Relaxed point defects in Ba4PdPt3Si4 (P1)

Each is one defect in a periodic cell, named by the atoms that it adds and removes. Nearby atoms may have rearranged, and its site needn't be the most stable one. Unless it was free, the lattice is the bulk crystal's, which may come from another functional.

One Ba vacancy (Ba15Pd4Pt12Si16), relaxed in r2SCAN:
47
Lattice="4.0434 -6.7347 -6.7537 4.0263 6.7404 -6.7711 13.3173 -0.018 0.474" pbc="T T T"
Pt 11.385 0.792 -12.151
Pt 18.064 0.734 -11.929
Ba 7.708 0.945 -10.801
Ba 14.404 0.827 -10.672
Si 10.976 2.423 -10.548
Si 17.539 2.379 -10.377
Si 7.8 -2.401 -9.485
Si 14.482 -2.435 -9.237
Ba 10.947 -0.886 -9.153
Ba 17.697 -0.805 -8.873
Pt 9.35 -4.101 -8.809
Pt 9.378 2.69 -8.787
Pt 16.052 -4.119 -8.567
Pt 15.938 2.621 -8.628
Pt 7.379 -0.766 -7.878
Pt 13.986 -0.778 -7.676
Ba 5.744 -4.264 -7.545
Ba 12.397 -4.275 -7.277
Ba 12.361 2.514 -7.274
Si 8.96 -5.719 -7.166
Si 8.758 1.063 -7.246
Si 15.618 -5.778 -6.965
Si 15.465 0.98 -7.049
Si 5.815 -1.012 -6.094
Si 5.778 5.85 -6.08
Si 12.396 -0.957 -5.894
Ba 8.973 -2.455 -5.77
Ba 8.83 4.209 -5.824
Si 12.504 5.742 -5.847
Ba 15.612 -2.486 -5.56
Ba 15.771 4.17 -5.602
Pt 7.267 0.757 -5.443
Pt 13.987 0.707 -5.196
Pd 5.342 -2.637 -4.467
Pd 5.391 4.122 -4.493
Pd 11.987 -2.625 -4.275
Pd 12.055 4.074 -4.253
Ba 3.777 0.902 -4.238
Ba 10.369 0.873 -3.895
Si 6.933 2.364 -3.787
Si 13.616 2.346 -3.578
Si 3.766 -2.365 -2.634
Si 10.365 -2.401 -2.488
Ba 6.981 -0.892 -2.383
Ba 13.669 -1.067 -2.094
Pt 3.357 -0.66 -1.1
Pt 10.045 -0.761 -0.855

One Pd vacancy (Ba16Pd3Pt12Si16), relaxed in r2SCAN:
47
Lattice="4.0434 -6.7347 -6.7537 4.0263 6.7404 -6.7711 13.3173 -0.018 0.474" pbc="T T T"
Pt 11.342 0.814 -12.174
Pt 18.024 0.712 -11.937
Ba 7.796 0.891 -10.851
Ba 14.415 0.858 -10.649
Si 11.083 2.297 -10.409
Si 17.609 2.343 -10.327
Si 7.812 -2.384 -9.47
Si 14.466 -2.423 -9.223
Ba 11.016 -0.942 -9.123
Ba 17.639 -0.914 -8.918
Pt 9.361 -4.096 -8.814
Pt 9.358 2.679 -8.829
Pt 16.026 -4.114 -8.551
Pt 16.008 2.638 -8.567
Pt 7.385 -0.715 -7.896
Pt 14.085 -0.762 -7.626
Ba 5.753 -4.198 -7.516
Ba 5.695 2.521 -7.52
Ba 12.407 -4.31 -7.309
Ba 12.414 2.475 -7.274
Si 8.916 -5.74 -7.198
Si 8.902 0.99 -7.215
Si 15.586 0.984 -6.958
Si 15.608 -5.775 -6.94
Si 5.718 -0.885 -6.201
Si 5.801 5.798 -6.104
Si 12.472 -1.003 -5.872
Si 12.421 5.761 -5.905
Ba 9.005 -2.491 -5.778
Ba 8.97 4.244 -5.768
Ba 15.681 -2.478 -5.487
Ba 15.623 4.273 -5.522
Pt 7.304 0.714 -5.428
Pt 13.995 0.715 -5.168
Pd 5.386 4.112 -4.502
Pd 12.04 -2.668 -4.255
Pd 12.038 4.078 -4.268
Ba 3.705 0.913 -4.125
Ba 10.392 0.851 -3.901
Si 6.936 2.361 -3.811
Si 13.609 2.354 -3.541
Si 3.706 -2.426 -2.67
Si 10.431 -2.397 -2.469
Ba 6.858 -1.026 -2.522
Ba 13.627 -0.916 -2.146
Pt 3.353 -0.743 -1.099
Pt 10.002 -0.737 -0.889

One Pt vacancy (Ba16Pd4Pt11Si16), relaxed in r2SCAN:
47
Lattice="4.0434 -6.7347 -6.7537 4.0263 6.7404 -6.7711 13.3173 -0.018 0.474" pbc="T T T"
Pt 11.389 0.736 -12.205
Pt 18.041 0.719 -11.923
Ba 14.415 0.861 -10.657
Ba 7.887 1.024 -10.742
Si 11.065 2.391 -10.606
Si 17.624 2.354 -10.314
Si 7.795 -2.376 -9.437
Si 14.451 -2.396 -9.23
Ba 11.017 -0.95 -9.148
Ba 17.655 -0.899 -8.907
Pt 9.336 -4.106 -8.79
Pt 16.009 2.652 -8.573
Pt 16.016 -4.095 -8.55
Pt 7.425 -0.7 -7.848
Pt 14.047 -0.725 -7.643
Ba 5.752 -4.249 -7.521
Ba 5.709 2.491 -7.511
Ba 12.412 -4.298 -7.303
Ba 12.357 2.456 -7.343
Si 8.913 -5.799 -7.225
Si 9.003 0.894 -7.068
Si 15.563 1.005 -6.963
Si 15.607 -5.762 -6.935
Si 5.814 -0.977 -6.093
Si 5.805 5.756 -6.118
Si 12.448 -0.983 -5.878
Si 12.421 5.773 -5.901
Ba 9.037 -2.527 -5.774
Ba 8.957 4.202 -5.755
Ba 15.621 -2.492 -5.549
Ba 15.633 4.303 -5.506
Pt 7.33 0.709 -5.371
Pt 13.95 0.758 -5.191
Pd 5.379 -2.697 -4.469
Pd 5.364 4.106 -4.481
Pd 12.043 -2.657 -4.26
Pd 12.023 4.099 -4.269
Ba 3.699 0.909 -4.161
Ba 10.407 0.865 -3.888
Si 6.907 2.364 -3.786
Si 13.592 2.388 -3.554
Si 3.63 -2.333 -2.87
Si 10.441 -2.383 -2.458
Ba 6.921 -0.944 -2.448
Ba 13.615 -0.905 -2.167
Pt 3.378 -0.827 -1.131
Pt 10.015 -0.727 -0.876

One Si vacancy (Ba16Pd4Pt12Si15), relaxed in r2SCAN:
47
Lattice="4.0434 -6.7347 -6.7537 4.0263 6.7404 -6.7711 13.3173 -0.018 0.474" pbc="T T T"
Pt 11.365 0.747 -12.16
Pt 18.009 0.717 -11.931
Ba 7.765 0.888 -10.896
Ba 14.431 0.877 -10.672
Si 10.943 2.388 -10.562
Si 17.619 2.353 -10.301
Si 7.76 -2.402 -9.46
Si 14.487 -2.399 -9.204
Ba 10.981 -0.905 -9.147
Ba 17.672 -0.912 -8.888
Pt 9.315 -4.087 -8.799
Pt 9.367 2.672 -8.78
Pt 15.992 2.643 -8.567
Pt 16.034 -4.105 -8.55
Pt 7.434 -0.642 -7.96
Pt 14.051 -0.741 -7.627
Ba 5.729 -4.272 -7.5
Ba 5.783 2.495 -7.543
Ba 12.379 -4.262 -7.299
Ba 12.4 2.471 -7.3
Si 8.927 -5.741 -7.187
Si 8.919 1.038 -7.197
Si 15.572 -5.767 -6.956
Si 15.579 0.982 -6.964
Si 5.777 5.773 -6.116
Si 12.45 -0.983 -5.867
Si 12.443 5.738 -5.882
Ba 8.874 -2.396 -5.773
Ba 8.961 4.286 -5.748
Ba 15.559 -2.564 -5.497
Ba 15.639 4.23 -5.529
Pt 7.38 0.749 -5.401
Pt 14 0.719 -5.158
Pd 5.369 -2.618 -4.484
Pd 5.354 4.092 -4.497
Pd 12.026 -2.665 -4.264
Pd 12.036 4.08 -4.25
Ba 3.83 0.783 -4.21
Ba 10.381 0.882 -3.898
Si 6.918 2.369 -3.776
Si 13.601 2.358 -3.55
Si 3.776 -2.364 -2.72
Si 10.411 -2.406 -2.48
Ba 6.969 -0.904 -2.372
Ba 13.613 -0.931 -2.147
Pt 3.347 -0.718 -1.12
Pt 10.008 -0.751 -0.883
